Relaxed crystal structures

Ba2Sn3S8 (C2/m), relaxed in r2SCAN+rVV10:
{"group": "C2/m", "cell": {"a": 14.926, "b": 7.628, "c": 6.589, "beta": 108.4}, "sites": [["Ba", "4i", 0.2679, 0, 0.8303], ["Sn", "2a", 0, 0, 0], ["Sn", "4h", 0, 0.2596, 0.5], ["S", "4i", 0.1004, 0, 0.4006], ["S", "4i", 0.386, 0, 0.5208], ["S", "8j", 0.0977, 0.2309, 0.8912]]}

Li2BaSnTe4 (I-42m), relaxed in r2SCAN+rVV10:
{"group": "I-42m", "cell": {"a": 7.72, "c": 8.914}, "sites": [["Li", "4d", 0, 0.5, 0.25], ["Ba", "2a", 0, 0, 0], ["Sn", "2b", 0, 0, 0.5], ["Te", "8i", 0.2065, 0.2065, 0.3238]]}

Li2BaSnTe4 (I-42m), relaxed in LDA:
{"group": "I-42m", "cell": {"a": 7.581, "c": 8.646}, "sites": [["Li", "4d", 0, 0.5, 0.25], ["Ba", "2a", 0, 0, 0], ["Sn", "2b", 0, 0, 0.5], ["Te", "8i", 0.2091, 0.2091, 0.3192]]}
